Relaxed point defects in NpAl4 (Imma)

Each is one defect in a periodic cell, named by the atoms that it adds and removes. Nearby atoms may have rearranged, and its site needn't be the most stable one. Unless it was free, the lattice is the bulk crystal's, which may come from another functional.

One interstitial H atom (Al16HNp4, net moment 0.1 μB), relaxed in r2SCAN with the lattice free:
21
Lattice="4.3945 6.3254 0.0151 4.4014 -6.3302 -0.0194 2.2006 3.1438 -6.8633" pbc="T T T"
Al 6.576 6.322 -6.851
Al 4.32 1.536 -5.302
Al 8.821 1.512 -5.308
Np 4.37 4.687 -5.346
Np 8.777 4.687 -5.335
Al 6.591 0.17 -4.247
Al 6.543 2.874 -4.227
Al 2.189 2.893 -4.149
Al 6.546 6.462 -4.126
Al 4.367 -3.534 -2.844
Al 4.392 0.234 -2.827
Al 8.761 0.064 -2.728
Al 4.385 2.959 -2.719
Np 2.281 -1.658 -1.55
Np 6.469 -1.66 -1.552
Al 2.174 1.504 -1.59
Al 6.573 1.509 -1.596
H 4.372 -1.636 -0.503
Al 4.366 -3.525 -0.134
Al 4.377 0.229 -0.11
Al 4.365 6.207 0.012
